Relaxed crystal structures

TiSnSb (Fmmm), relaxed in r2SCAN:
{"group": "Fmmm", "cell": {"a": 9.822, "b": 9.459, "c": 5.627}, "sites": [["Ti", "8f", 0.25, 0.25, 0.25], ["Sb", "8g", 0.152, 0, 0], ["Sn", "8h", 0, 0.3346, 0]]}

Ti3GeN2 (R3m), relaxed in r2SCAN:
{"group": "R3m", "cell": {"a": 2.983, "c": 27.112}, "sites": [["Ti", "3a", 0, 0, 0], ["Ti", "3a", 0, 0, 0.4223], ["Ti", "3a", 0, 0, 0.577], ["Ge", "3a", 0, 0, 0.1655], ["N", "3a", 0, 0, 0.2883], ["N", "3a", 0, 0, 0.7118]]}
